Relaxed structures from a DFT study of an O vacancy near the interface of amorphous HfO2 on amorphous In2O3

They can include metastable forms and reference structures, such as a clean host or a free molecule. Learned potentials proposed many of the starting structures, and made any amorphous part.

A reaction's end (HHf40In52O157, charge +1), relaxed in r2SCAN:
250
Lattice="11 0 0 0 11 0 0 0 26.2338" pbc="T T T"
Hf 7.715 8.111 0.221
O 5.817 9.448 0.241
Hf 5.583 5.464 0.31
O 9.52 7.141 0.267
O 10.965 4.532 0.358
In 1.79 5.642 0.537
O 3.881 6.419 0.474
O 1.025 0.812 0.561
In 9.812 0.207 0.669
O 7.699 0.857 0.739
O 2.675 3.647 0.973
O 2.748 9.656 1.105
In 5.689 0.325 1.389
In 0.704 2.884 1.418
In 4.27 8.264 1.366
O 3.736 1.247 1.572
O 6.47 7.139 1.57
O 8.645 9.347 1.638
O 9.854 1.968 1.924
In 10.728 8.3 1.871
In 7.877 2.857 2.033
O 1.513 7.192 2.025
O 5.551 4.593 2.081
In 2.077 0.134 2.457
O 6.049 2.004 2.629
In 4.155 3.056 2.663
O 0.91 4.689 2.861
O 0.157 10.155 3.032
O 8.145 4.693 3.131
O 5.574 10.162 3.222
O 1.283 1.914 3.309
In 7.492 9.272 3.335
In 6.284 6.044 3.438
O 4.284 7.445 3.359
In 10.09 5.352 3.581
In 2.338 6.408 3.741
O 10.028 7.465 3.712
In 10.206 1.436 3.992
O 8.178 1.998 4.074
O 3.443 4.515 4.1
O 7.126 7.631 4.44
O 2.609 10.555 4.513
In 6.266 0.965 4.595
O 4.253 2.014 4.627
In 1.546 3.574 4.613
In 4.195 9.055 4.801
O 10.372 3.425 4.882
In 0.71 9.541 5.006
O 7.851 10.478 4.967
O 2.204 8.027 5.187
In 8.075 3.731 5.28
O 6.276 5.115 5.387
O 1.23 5.568 5.501
O 9.162 5.517 5.625
In 8.889 7.534 5.597
O 10.635 0.426 5.76
In 4.715 3.738 5.782
In 3.129 0.884 6.133
O 5.029 10.73 6.149
O 6.598 2.491 6.192
O 1.745 2.61 6.475
O 10.343 8.827 6.505
O 4.546 7.967 6.627
In 8.917 10.449 6.727
In 10.716 4.751 6.823
In 2.506 6.744 6.91
O 4.014 5.229 7.137
In 5.886 6.39 7.152
O 7.564 7.991 7.17
O 4.14 2.356 7.459
In 0.225 1.559 7.583
O 9.724 3.076 7.701
O 1.832 10.972 7.679
In 5.619 9.444 7.83
In 5.968 1.495 7.918
O 7.341 10.874 8.111
O 1.345 5.103 8.172
In 2.776 3.658 8.354
O 9.638 5.879 8.366
O 1.627 7.743 8.489
O 10.029 10.991 8.54
In 0.48 9.428 8.605
O 7.054 5.237 8.651
O 4.661 0.025 9.105
In 8.115 7.215 9.061
O 5.914 7.798 9.102
O 1.411 2.222 9.374
In 8.933 4.044 9.431
In 0.342 6.387 9.532
In 2.669 0.503 9.673
O 6.519 2.369 9.736
O 10.009 8.201 9.764
O 3.943 4.393 9.916
In 8.48 0.268 9.998
In 5.96 4.388 10.199
O 1.387 10.083 10.485
O 9.331 2.128 10.643
O 10.552 4.745 10.651
O 6.699 10.242 10.928
In 5.481 0.96 10.985
In 5.71 8.324 11.111
In 0.379 2.808 11.158
In 3.149 5.735 11.249
O 7.717 7.439 11.211
O 3.72 7.724 11.158
O 3.546 1.408 11.45
O 7.761 4.457 11.39
O 1.19 6.813 11.505
In 9.592 8.322 11.792
O 1.928 4.146 11.912
O 5.461 5.763 11.857
In 2.052 8.731 11.89
O 9.118 10.387 11.883
In 8.322 2.774 12.505
O 6.74 1.408 12.571
H 5.049 5.192 12.592
O 0.905 1.489 12.848
In 0.147 5.428 12.772
In 7.488 6.047 12.828
In 2.995 2.638 13.085
O 10.251 3.606 13.063
O 5.994 8.795 13.177
O 0.206 8.938 13.162
In 7.302 10.463 13.179
O 9.463 6.798 13.284
In 10.478 10.918 13.37
O 3.278 9.183 13.527
O 4.208 4.401 13.562
O 9.203 1.503 14.045
O 7.256 3.639 14.336
O 1.625 3.75 14.452
O 3.734 1.188 14.624
O 6.239 6.259 14.598
O 8.901 9.43 14.555
Hf 0.116 2.518 14.675
O 0.722 6.319 14.683
Hf 4.777 8.288 14.72
In 2.356 10.565 14.751
Hf 5.469 4.269 15.087
Hf 10.512 8.004 15.051
O 6.921 0.348 15.169
O 0.511 0.44 15.21
Hf 2.324 5.342 15.531
O 1.297 8.814 15.572
Hf 8.004 2.16 15.679
O 9.71 3.533 15.74
O 3.471 7.046 15.828
O 6.427 8.581 15.841
O 3.98 9.745 16.038
O 3.659 3.852 16.099
O 9.103 6.447 16.15
Hf 4.999 0.66 16.213
O 5.974 2.556 16.365
Hf 8.131 10.002 16.463
O 9.19 0.768 16.614
Hf 7.168 6.85 16.576
O 0.937 2.359 16.688
O 10.059 9.178 16.835
O 5.804 5.297 16.856
Hf 2.342 8.476 17.231
Hf 9.412 4.702 17.31
O 1.709 5.021 17.335
Hf 0.133 0.701 17.455
O 6.316 10.733 17.516
O 3.68 1.111 17.643
O 8.11 3.167 17.573
Hf 2.629 3.021 17.709
O 7.881 8.321 17.802
O 1.562 10.293 17.815
O 0.772 7.438 18.026
Hf 6.351 3.913 18.171
O 7.731 5.583 18.323
O 4.484 3.346 18.609
O 10.646 4.442 18.784
Hf 10.024 8.572 18.84
O 8.577 10.315 18.799
O 1.528 1.555 19.013
O 10.099 1.551 19.041
O 3.25 8.966 19.043
Hf 6.636 9.631 19.122
Hf 1.252 5.8 19.35
O 5.876 7.778 19.295
Hf 2.97 0.051 19.382
O 3.19 6.237 19.511
O 2.167 3.842 19.603
O 9.074 7.217 19.927
O 4.985 10.584 19.963
Hf 0.263 2.89 20.136
O 6.164 4.447 20.167
O 10.591 9.903 20.224
Hf 7.175 6.397 20.273
Hf 8.971 0.567 20.422
O 0.508 7.416 20.538
Hf 4.053 7.658 20.453
O 7.222 1.771 20.566
Hf 4.133 3.58 20.563
O 3.715 1.619 20.776
O 7.252 10.204 21.033
O 0.338 4.881 21.154
O 1.998 10.664 21.202
O 8.488 5.088 21.276
O 9.605 2.45 21.35
O 5.49 6.688 21.487
Hf 5.668 0.71 21.561
Hf 0.888 9.044 21.727
Hf 7.487 3.453 21.841
Hf 9.941 6.486 21.834
O 1.133 2.421 21.96
O 3.231 4.684 21.956
O 7.821 7.538 22.012
O 2.801 8.02 21.992
O 5.404 2.786 22.169
O 9.353 0.081 22.362
O 10.035 8.485 22.612
O 4.275 10.89 22.735
Hf 2.498 1.017 22.813
Hf 8.075 9.523 22.883
Hf 1.354 4.399 22.995
O 6.467 4.777 23.145
O 0.715 6.443 23.123
Hf 10.244 1.736 23.303
Hf 6.469 6.798 23.391
O 6.807 0.297 23.483
O 8.233 2.768 23.537
Hf 4.459 4.363 23.614
O 6.163 8.824 23.605
O 0.829 0.554 23.805
O 3.006 2.787 23.786
O 1.177 9.003 23.805
O 9.287 6.233 23.882
O 4.562 6.406 23.948
O 10.785 3.614 23.965
Hf 2.627 7.275 23.989
O 2.513 5.188 24.482
Hf 5.027 10.264 24.547
Hf 10.477 7.845 24.682
O 8.577 8.962 24.778
O 3.138 0.404 24.855
O 3.523 8.881 24.911
O 9.361 1.073 25.026
Hf 7.43 1.735 25.111
In 9.391 4.679 25.282
O 6.923 6.514 25.383
O 4.986 3.846 25.494
O 5.481 1.097 25.56
O 1.266 7.305 25.569
Hf 1.768 10.079 25.551
In 3.528 2.219 25.866
O 7.819 3.572 26.178
O 10.867 9.467 26.21

A reaction's end (HHf40In52O157, charge +1), relaxed in r2SCAN:
250
Lattice="11 0 0 0 11 0 0 0 26.2338" pbc="T T T"
O 9.518 7.147 0.241
Hf 7.71 8.139 0.206
O 5.822 9.458 0.242
Hf 5.647 5.438 0.31
O 10.981 4.569 0.379
In 1.825 5.667 0.494
O 3.938 6.402 0.472
In 9.81 0.233 0.647
O 1.035 0.819 0.562
O 7.699 0.894 0.737
O 2.699 3.669 0.966
O 2.775 9.659 1.099
In 5.7 0.328 1.396
In 0.734 2.904 1.404
In 4.292 8.255 1.351
O 3.751 1.262 1.58
O 6.527 7.129 1.584
O 8.661 9.367 1.621
O 9.874 1.995 1.903
In 10.744 8.303 1.856
In 7.889 2.866 2.042
O 1.532 7.193 2.009
O 5.596 4.566 2.082
In 2.105 0.132 2.451
O 6.081 1.989 2.649
In 4.193 3.045 2.678
O 0.962 4.692 2.869
O 0.202 10.132 3.025
O 8.184 4.684 3.146
O 5.606 10.145 3.211
O 1.317 1.92 3.282
O 4.313 7.425 3.34
In 7.503 9.223 3.302
In 6.33 6.002 3.442
In 10.127 5.338 3.571
In 2.378 6.394 3.71
O 9.996 7.444 3.671
In 10.253 1.447 3.95
O 8.224 1.985 4.081
O 3.503 4.491 4.116
O 7.101 7.619 4.45
O 2.675 10.532 4.479
In 6.319 0.926 4.593
O 4.323 1.973 4.637
In 1.601 3.559 4.609
In 4.252 9.014 4.802
O 10.418 3.44 4.862
O 7.898 10.431 4.933
In 0.779 9.547 5
O 2.256 8.014 5.176
In 8.143 3.693 5.326
O 6.333 5.032 5.378
O 1.295 5.572 5.472
In 8.888 7.543 5.566
O 10.704 0.427 5.689
O 9.193 5.525 5.658
In 4.772 3.663 5.814
In 3.21 0.826 6.12
O 5.1 10.642 6.138
O 6.68 2.404 6.229
O 1.85 2.543 6.419
O 10.347 8.829 6.451
O 4.585 7.873 6.628
In 8.974 10.509 6.672
In 10.791 4.804 6.789
In 2.619 6.695 6.877
O 4.114 5.15 7.177
In 5.963 6.291 7.159
O 7.545 7.871 7.15
In 0.326 1.558 7.515
O 4.214 2.268 7.486
O 9.804 3.098 7.607
O 1.881 10.863 7.585
In 6.046 1.366 7.931
In 5.684 9.302 7.856
O 1.495 4.981 8.061
O 7.406 10.712 8.139
O 10.123 0.051 8.397
O 1.598 7.672 8.405
In 2.924 3.58 8.473
O 9.827 5.966 8.472
In 0.428 9.349 8.507
O 7.206 5.118 8.577
O 4.71 10.869 9.035
In 8.169 7.189 9.052
O 5.956 7.631 9.143
O 1.504 2.111 9.344
In 9.074 4.016 9.333
In 0.647 6.157 9.522
In 2.701 0.323 9.569
O 9.611 8.738 9.66
O 6.462 2.224 9.769
O 4.042 4.358 10.017
In 8.651 10.76 9.999
In 6.07 4.284 10.131
O 1.388 9.931 10.388
O 10.804 4.465 10.514
O 9.412 1.721 10.614
In 5.496 0.719 10.935
O 6.613 9.922 11.022
In 0.354 2.529 11.108
O 7.97 4.157 11.168
O 7.926 7.171 11.203
In 5.792 7.901 11.227
O 3.687 7.478 11.288
O 3.533 1.16 11.371
O 0.686 6.998 11.41
In 9.763 8.145 11.716
In 3.676 5.483 11.771
In 2.039 8.617 11.845
O 5.78 5.592 11.866
O 2.121 4.118 11.986
O 8.997 10.159 12.093
In 8.313 2.434 12.293
O 6.66 1.204 12.579
In 0.327 5.258 12.702
In 7.838 5.593 12.699
O 0.886 1.397 12.869
O 10.212 3.531 12.937
In 2.88 2.329 13.01
O 0.207 8.938 13.182
In 7.142 10.235 13.219
O 9.618 6.634 13.287
O 5.929 8.471 13.339
O 3.131 9.143 13.545
In 10.331 10.806 13.542
O 9.155 1.505 14.015
H 6.608 7.216 14.046
O 7.143 3.706 14.085
O 4.099 5.941 14.165
O 1.533 3.814 14.433
O 0.945 6.38 14.452
O 6.931 6.36 14.483
O 3.637 1.107 14.58
Hf 0.049 2.559 14.665
Hf 4.432 8.163 14.816
In 2.204 10.515 14.788
Hf 5.414 4.489 14.911
Hf 10.53 7.794 14.908
O 8.918 9.274 14.856
O 6.914 0.342 15.161
O 0.431 0.492 15.239
Hf 7.905 2.278 15.546
Hf 2.416 5.433 15.471
O 9.6 3.658 15.612
O 1.082 8.816 15.674
O 3.698 3.857 15.823
O 6.052 8.353 15.976
O 3.815 9.806 16.04
Hf 4.94 0.693 16.168
O 5.924 2.643 16.22
O 9.338 6.525 16.229
O 3.267 7.196 16.247
O 9.12 1.023 16.588
O 5.874 5.4 16.607
Hf 7.3 6.985 16.556
Hf 8.193 10.235 16.592
O 0.838 2.452 16.661
Hf 9.409 4.72 17.281
O 1.773 5.048 17.321
Hf 2.23 8.573 17.333
O 10.169 9.818 17.258
O 6.209 10.706 17.447
Hf 0.062 0.724 17.495
O 8.026 3.253 17.493
O 3.707 1.245 17.628
Hf 2.532 3.077 17.666
O 8.025 8.454 17.742
O 1.663 10.479 17.804
Hf 6.279 4.035 18.034
O 0.668 7.492 18.085
O 7.688 5.675 18.241
O 4.392 3.58 18.489
O 10.629 4.477 18.766
Hf 10.04 8.637 18.9
O 8.341 10.55 18.855
O 1.5 1.663 18.983
O 10.065 1.602 19.086
O 3.19 9.037 19.133
Hf 6.531 9.724 19.136
Hf 1.222 5.839 19.342
O 5.881 7.835 19.286
Hf 2.948 0.158 19.37
O 2.123 3.894 19.601
O 3.156 6.266 19.557
O 9.02 7.264 19.934
O 4.95 10.721 19.935
Hf 0.229 2.951 20.149
O 6.153 4.493 20.071
Hf 7.152 6.443 20.251
O 10.506 9.979 20.276
Hf 8.899 0.657 20.458
Hf 4.097 3.7 20.492
Hf 4.028 7.697 20.463
O 7.179 1.845 20.607
O 0.47 7.495 20.557
O 3.701 1.739 20.735
O 0.305 4.95 21.144
O 7.147 10.258 21.091
O 1.957 10.76 21.189
O 8.456 5.148 21.27
O 9.565 2.535 21.373
O 5.476 6.714 21.47
Hf 5.621 0.807 21.566
Hf 0.866 9.124 21.737
Hf 9.903 6.556 21.831
Hf 7.46 3.523 21.852
O 3.196 4.727 21.946
O 1.096 2.49 21.972
O 7.794 7.596 22.02
O 2.782 8.089 21.988
O 5.365 2.888 22.155
O 9.292 0.156 22.399
O 10.014 8.55 22.621
O 4.24 10.957 22.73
Hf 2.455 1.082 22.822
Hf 8.039 9.581 22.888
Hf 1.322 4.462 22.995
O 0.699 6.503 23.125
O 6.453 4.837 23.152
Hf 10.211 1.809 23.312
Hf 6.437 6.853 23.379
O 6.766 0.367 23.523
O 8.195 2.825 23.548
Hf 4.439 4.403 23.589
O 6.14 8.877 23.618
O 0.792 0.612 23.797
O 2.986 2.834 23.793
O 1.169 9.062 23.8
O 9.279 6.285 23.878
O 4.526 6.455 23.899
O 10.757 3.687 23.978
Hf 2.614 7.326 23.97
O 2.492 5.235 24.484
Hf 5.009 10.321 24.541
Hf 10.47 7.893 24.669
O 8.57 9.015 24.785
O 3.113 0.441 24.857
O 3.521 8.917 24.901
O 9.345 1.16 25.045
Hf 7.404 1.794 25.119
In 9.389 4.766 25.324
O 6.907 6.558 25.366
O 4.997 3.867 25.462
O 5.462 1.129 25.593
O 1.273 7.367 25.569
Hf 1.773 10.094 25.567
In 3.536 2.248 25.865
O 7.786 3.66 26.204
O 10.862 9.492 26.209

A reaction's end (HHf40In52O157, charge +1), relaxed in r2SCAN:
250
Lattice="11 0 0 0 11 0 0 0 26.2338" pbc="T T T"
O 10.884 9.492 0.005
Hf 7.716 8.131 0.227
Hf 5.555 5.5 0.321
O 9.523 7.165 0.287
O 5.824 9.472 0.26
O 10.972 4.563 0.396
O 3.861 6.459 0.513
In 9.828 0.229 0.647
O 1.053 0.846 0.556
In 1.782 5.692 0.609
O 7.727 0.863 0.742
O 2.708 3.685 0.986
O 2.778 9.701 1.105
In 5.718 0.351 1.389
In 0.748 2.906 1.397
In 4.285 8.299 1.401
O 3.773 1.287 1.59
O 6.469 7.184 1.621
O 8.653 9.348 1.673
O 9.887 1.992 1.897
In 10.719 8.339 1.899
In 7.916 2.885 2.038
O 5.566 4.618 2.096
O 1.52 7.28 2.071
In 2.11 0.17 2.448
O 6.093 2.028 2.634
In 4.181 3.085 2.693
O 0.997 4.783 2.876
O 8.236 4.751 3.008
O 0.183 10.209 3.049
O 5.601 10.193 3.236
O 1.353 1.976 3.281
In 7.471 9.225 3.341
In 6.475 5.963 3.442
O 4.246 7.522 3.387
In 10.131 5.359 3.592
In 2.349 6.469 3.786
O 10.059 7.482 3.756
In 10.271 1.468 3.927
O 8.233 2.041 4.102
O 3.49 4.537 4.161
O 7.168 7.596 4.476
O 2.651 10.592 4.503
In 6.317 0.984 4.575
In 1.572 3.628 4.641
O 4.329 2.027 4.651
O 10.427 3.458 4.788
In 4.206 9.079 4.831
O 7.872 10.474 4.943
In 0.759 9.602 5.017
O 2.216 8.076 5.269
O 6.384 5.042 5.411
In 8.263 3.619 5.513
O 9.198 5.516 5.64
O 1.281 5.611 5.556
In 8.949 7.547 5.646
O 10.698 0.496 5.696
In 4.769 3.746 5.818
In 3.176 0.897 6.141
O 6.665 2.421 6.23
O 5.066 10.718 6.166
O 1.816 2.587 6.433
O 10.346 8.926 6.472
O 4.588 7.944 6.619
In 8.972 10.58 6.666
In 10.747 4.95 6.948
In 2.597 6.766 6.984
In 5.991 6.38 7.13
O 4.147 5.231 7.243
O 7.557 7.927 7.162
In 0.307 1.63 7.53
O 4.188 2.372 7.474
O 9.623 3.15 7.461
O 1.868 10.937 7.637
In 5.691 9.388 7.84
In 5.988 1.42 7.904
O 1.514 5.033 8.138
O 7.383 10.807 8.078
O 10.007 6.431 8.262
O 10.102 0.15 8.399
In 2.943 3.651 8.542
O 1.632 7.721 8.549
O 7.245 5.193 8.611
In 0.381 9.35 8.573
O 4.695 0.006 9.046
In 8.234 7.216 9.064
O 5.918 7.717 9.078
O 1.477 2.204 9.369
In 8.685 3.581 9.366
In 2.657 0.401 9.636
O 6.61 2.443 9.627
In 0.614 6.115 9.661
O 9.553 8.883 9.667
In 8.616 10.857 9.981
O 10.384 4.45 10.14
O 4.01 4.214 10.199
In 6.001 4.531 10.189
O 1.339 10.026 10.452
O 9.303 1.87 10.638
In 5.574 0.913 10.9
O 6.672 10.105 10.875
In 0.347 2.88 11.101
O 3.529 7.503 11.144
In 5.628 8.099 11.105
O 7.853 7.363 11.16
O 3.594 1.234 11.373
O 7.754 4.336 11.385
O 0.422 7.162 11.432
O 1.638 4.711 11.579
O 5.64 5.992 11.696
In 9.644 8.283 11.779
In 3.576 5.49 11.907
In 1.973 8.622 11.857
O 9.058 10.32 12.024
In 8.302 2.66 12.463
O 6.715 1.296 12.561
O 0.953 1.567 12.755
In 7.488 5.984 12.777
O 10.242 3.653 12.927
In 0.112 5.524 12.872
In 3.04 2.324 13.087
O 5.884 8.709 13.141
O 4.431 3.859 13.22
In 7.22 10.329 13.179
O 0.212 9.009 13.278
O 9.386 6.8 13.383
In 10.482 10.958 13.356
O 3.187 9.075 13.519
H 3.48 6.29 13.804
O 9.269 1.55 14.029
O 1.661 3.85 14.233
O 7.304 3.587 14.294
O 6.197 6.164 14.535
O 3.688 1.027 14.614
Hf 0.153 2.61 14.604
O 8.814 9.367 14.613
O 0.668 6.344 14.744
Hf 4.65 8.124 14.672
In 2.29 10.419 14.789
Hf 5.459 4.188 14.916
O 0.531 0.503 15.147
Hf 10.431 8.028 15.096
O 6.924 0.331 15.15
Hf 2.328 5.441 15.513
Hf 8.005 2.145 15.651
O 9.743 3.57 15.704
O 1.241 8.785 15.674
O 6.314 8.504 15.783
O 3.628 3.895 15.945
O 3.929 9.691 16.041
O 3.42 7.084 16.13
Hf 4.971 0.587 16.197
O 9.079 6.454 16.169
O 5.946 2.535 16.289
Hf 7.112 6.828 16.517
Hf 8.09 9.994 16.467
O 9.188 0.751 16.599
O 0.97 2.413 16.598
O 5.795 5.245 16.763
O 10.013 9.175 16.866
Hf 9.395 4.714 17.289
O 1.722 5.029 17.335
Hf 2.338 8.47 17.309
Hf 0.148 0.759 17.404
O 8.098 3.168 17.516
O 6.288 10.702 17.497
O 3.681 1.127 17.615
Hf 2.621 3.084 17.663
O 7.789 8.314 17.779
O 1.529 10.342 17.842
Hf 6.323 3.912 18.097
O 0.73 7.445 18.083
O 7.685 5.576 18.303
O 4.451 3.386 18.566
O 10.628 4.445 18.774
O 8.544 10.305 18.81
Hf 10.003 8.585 18.854
O 10.11 1.54 19.027
O 1.53 1.63 18.951
O 3.21 9.004 19.128
Hf 6.609 9.632 19.129
Hf 2.953 0.098 19.37
Hf 1.226 5.812 19.361
O 5.84 7.799 19.356
O 3.163 6.263 19.53
O 2.159 3.871 19.603
O 9.063 7.202 19.913
O 4.981 10.654 19.929
Hf 0.259 2.908 20.124
O 6.149 4.442 20.129
Hf 7.157 6.387 20.249
O 10.557 9.905 20.254
Hf 8.971 0.565 20.415
Hf 4.119 3.616 20.538
Hf 4.036 7.655 20.497
O 7.224 1.774 20.568
O 0.496 7.428 20.59
O 3.694 1.656 20.774
O 7.225 10.212 21.047
O 0.318 4.896 21.16
O 1.973 10.703 21.201
O 9.607 2.457 21.332
O 8.463 5.104 21.288
Hf 5.657 0.734 21.543
O 5.483 6.655 21.513
Hf 0.876 9.071 21.743
Hf 7.472 3.46 21.833
Hf 9.921 6.508 21.843
O 1.122 2.442 21.966
O 3.224 4.697 21.958
O 7.814 7.557 22.005
O 2.789 8.033 22.034
O 5.396 2.807 22.155
O 9.342 0.097 22.365
O 10.026 8.501 22.635
O 4.275 10.901 22.73
Hf 2.502 1.042 22.809
Hf 8.064 9.535 22.888
Hf 1.345 4.422 23.003
O 6.473 4.77 23.177
O 0.68 6.444 23.165
Hf 10.25 1.753 23.282
Hf 6.49 6.791 23.395
O 6.803 0.3 23.499
O 8.236 2.758 23.515
Hf 4.455 4.382 23.614
O 6.168 8.82 23.631
O 0.837 0.564 23.802
O 3.009 2.805 23.797
O 1.166 9.009 23.829
O 9.246 6.255 23.901
O 10.782 3.626 23.983
O 4.576 6.418 23.984
Hf 2.628 7.285 24.018
O 2.517 5.204 24.482
Hf 5.037 10.285 24.544
Hf 10.475 7.856 24.696
O 8.583 8.99 24.799
O 3.154 0.429 24.86
O 3.524 8.902 24.918
O 9.378 1.089 25.016
Hf 7.449 1.744 25.103
In 9.405 4.697 25.297
O 6.91 6.537 25.418
O 4.987 3.878 25.508
Hf 1.783 10.103 25.546
O 5.496 1.119 25.572
O 1.264 7.316 25.597
In 3.55 2.244 25.872
O 7.849 3.565 26.172

A reaction's end (HHf40In52O157, charge +1), relaxed in r2SCAN:
250
Lattice="11 0 0 0 11 0 0 0 26.2338" pbc="T T T"
Hf 7.726 8.132 0.208
O 5.841 9.472 0.227
Hf 5.573 5.496 0.297
O 9.532 7.157 0.258
O 10.983 4.562 0.356
O 3.88 6.46 0.482
O 1.048 0.833 0.553
In 1.799 5.677 0.552
In 9.835 0.228 0.659
O 7.721 0.876 0.737
O 2.697 3.678 0.967
O 2.776 9.678 1.098
In 5.709 0.351 1.378
In 0.731 2.911 1.401
In 4.308 8.298 1.386
O 3.757 1.274 1.566
O 6.472 7.177 1.573
O 8.66 9.363 1.625
O 9.878 2.002 1.899
In 10.731 8.327 1.868
In 7.897 2.88 2.025
O 1.512 7.227 2.037
O 5.565 4.614 2.064
In 2.101 0.155 2.448
O 6.073 2.026 2.624
In 4.176 3.074 2.663
O 0.933 4.726 2.861
O 0.172 10.186 3.016
O 8.165 4.714 3.128
O 5.582 10.165 3.19
O 1.315 1.95 3.29
In 7.491 9.265 3.307
In 6.309 6.04 3.431
O 4.291 7.455 3.368
In 10.105 5.386 3.581
In 2.354 6.432 3.741
O 10.006 7.495 3.706
In 10.242 1.474 3.955
O 8.21 2.013 4.064
O 3.47 4.523 4.108
O 7.104 7.646 4.439
O 2.633 10.569 4.495
In 6.293 0.97 4.58
O 4.294 2.007 4.623
In 1.566 3.601 4.611
In 4.208 9.056 4.811
O 10.392 3.467 4.869
O 7.863 10.476 4.937
In 0.726 9.571 4.992
O 2.209 8.052 5.194
In 8.115 3.733 5.294
O 6.3 5.09 5.375
O 1.258 5.598 5.502
O 9.161 5.558 5.638
In 8.864 7.58 5.598
O 10.69 0.477 5.715
In 4.745 3.716 5.788
In 3.17 0.874 6.13
O 5.055 10.695 6.136
O 6.65 2.463 6.201
O 1.818 2.624 6.453
O 10.314 8.883 6.471
O 4.534 7.937 6.644
In 8.955 10.559 6.674
In 10.732 4.842 6.821
In 2.551 6.762 6.914
In 5.914 6.359 7.139
O 4.054 5.208 7.16
O 7.489 7.929 7.159
O 4.195 2.33 7.461
In 0.286 1.628 7.551
O 9.76 3.151 7.661
O 1.864 10.973 7.661
In 5.645 9.406 7.834
In 6.026 1.458 7.927
O 1.414 5.08 8.137
O 7.379 10.81 8.101
O 10.088 0.118 8.438
In 2.848 3.641 8.372
O 9.712 6.011 8.425
O 1.561 7.748 8.463
O 7.128 5.224 8.632
In 0.435 9.453 8.569
In 8.112 7.272 9.075
O 5.883 7.765 9.148
O 4.689 10.993 9.097
O 1.459 2.226 9.374
In 8.954 4.019 9.415
In 0.457 6.289 9.53
In 2.692 0.478 9.659
O 6.525 2.357 9.733
O 9.646 8.724 9.67
O 3.999 4.318 9.97
In 8.617 10.964 9.987
In 6.025 4.364 10.161
O 1.391 10.062 10.462
O 9.348 1.996 10.63
O 10.591 4.653 10.595
O 6.714 10.172 10.931
In 5.524 0.916 10.967
In 0.361 2.741 11.148
O 7.78 7.385 11.233
In 5.713 8.239 11.152
O 3.643 7.589 11.277
O 3.576 1.4 11.434
O 7.812 4.406 11.374
In 3.31 5.587 11.418
O 0.683 7.074 11.461
In 9.713 8.256 11.748
O 5.571 5.768 11.831
O 1.869 4.225 11.929
In 2.012 8.72 11.908
O 9.118 10.317 11.978
In 8.328 2.685 12.447
O 6.723 1.358 12.595
H 5.203 5.199 12.579
In 0.118 5.424 12.765
In 7.575 5.993 12.843
O 0.928 1.487 12.855
O 10.244 3.59 13.044
In 2.988 2.596 13.082
O 5.968 8.765 13.182
O 0.229 8.981 13.249
In 7.301 10.408 13.185
O 9.472 6.804 13.344
In 10.47 10.922 13.409
O 4.226 4.398 13.475
O 3.267 9.194 13.523
O 9.212 1.509 14.051
O 7.253 3.637 14.301
O 1.641 3.743 14.445
O 3.726 1.181 14.625
O 6.268 6.24 14.579
O 0.749 6.333 14.646
O 8.887 9.401 14.615
Hf 0.116 2.534 14.68
Hf 4.754 8.294 14.734
In 2.343 10.554 14.762
Hf 5.47 4.278 15.056
Hf 10.514 8.015 15.069
O 6.927 0.347 15.173
O 0.515 0.456 15.227
Hf 2.313 5.353 15.533
O 1.311 8.807 15.61
Hf 8.001 2.174 15.661
O 9.709 3.56 15.727
O 3.48 7.038 15.831
O 6.402 8.575 15.851
O 3.974 9.751 16.045
O 3.663 3.868 16.068
Hf 5.003 0.667 16.206
O 9.133 6.463 16.169
O 5.972 2.569 16.342
Hf 8.135 10.023 16.48
O 9.188 0.792 16.615
Hf 7.181 6.858 16.556
O 0.926 2.373 16.695
O 5.816 5.302 16.828
O 10.091 9.244 16.868
Hf 9.417 4.709 17.313
O 1.701 5.028 17.331
Hf 2.353 8.481 17.259
Hf 0.133 0.694 17.454
O 6.308 10.739 17.517
O 3.688 1.13 17.636
O 8.108 3.178 17.559
Hf 2.629 3.026 17.7
O 7.892 8.33 17.795
O 1.586 10.304 17.827
O 0.772 7.447 18.038
Hf 6.35 3.927 18.154
O 7.729 5.595 18.312
O 4.483 3.369 18.596
O 10.646 4.45 18.791
Hf 10.029 8.587 18.843
O 8.569 10.33 18.806
O 1.537 1.567 19.009
O 10.108 1.557 19.04
O 3.264 8.979 19.069
Hf 6.634 9.644 19.126
O 5.882 7.791 19.305
Hf 2.98 0.067 19.384
Hf 1.251 5.809 19.356
O 3.192 6.25 19.496
O 2.172 3.853 19.595
O 9.087 7.215 19.921
O 4.997 10.618 19.955
Hf 0.272 2.898 20.133
O 6.171 4.457 20.154
O 10.597 9.915 20.223
Hf 7.185 6.406 20.264
Hf 8.974 0.583 20.421
O 0.52 7.426 20.549
Hf 4.061 7.654 20.462
O 7.23 1.786 20.563
Hf 4.139 3.598 20.554
O 3.719 1.64 20.776
O 7.252 10.22 21.036
O 0.348 4.895 21.156
O 2.007 10.679 21.202
O 9.614 2.465 21.345
O 8.493 5.102 21.276
O 5.503 6.686 21.492
Hf 5.677 0.729 21.559
Hf 0.899 9.059 21.727
Hf 7.496 3.466 21.837
Hf 9.948 6.501 21.833
O 3.24 4.704 21.948
O 1.14 2.436 21.961
O 7.831 7.558 22
O 2.81 8.024 21.996
O 5.412 2.805 22.163
O 9.363 0.096 22.358
O 10.046 8.501 22.61
O 4.286 10.903 22.729
Hf 2.51 1.034 22.812
Hf 8.084 9.538 22.878
Hf 1.363 4.416 22.997
O 6.483 4.785 23.149
O 0.712 6.454 23.137
Hf 10.258 1.752 23.296
Hf 6.496 6.805 23.389
O 6.817 0.309 23.481
O 8.246 2.775 23.527
Hf 4.471 4.38 23.607
O 6.179 8.832 23.606
O 0.842 0.568 23.801
O 3.016 2.806 23.782
O 1.19 9.017 23.802
O 9.277 6.255 23.876
O 10.793 3.63 23.965
O 4.587 6.419 23.962
Hf 2.644 7.291 23.994
O 2.53 5.207 24.475
Hf 5.044 10.281 24.541
Hf 10.491 7.861 24.678
O 8.594 8.982 24.774
O 3.155 0.423 24.851
O 3.539 8.901 24.901
O 9.377 1.087 25.018
Hf 7.449 1.752 25.107
In 9.405 4.704 25.282
O 6.937 6.527 25.388
O 4.996 3.869 25.489
Hf 1.788 10.093 25.547
O 5.497 1.119 25.554
O 1.283 7.33 25.571
In 3.543 2.24 25.861
O 7.843 3.583 26.169
O 10.884 9.487 26.204
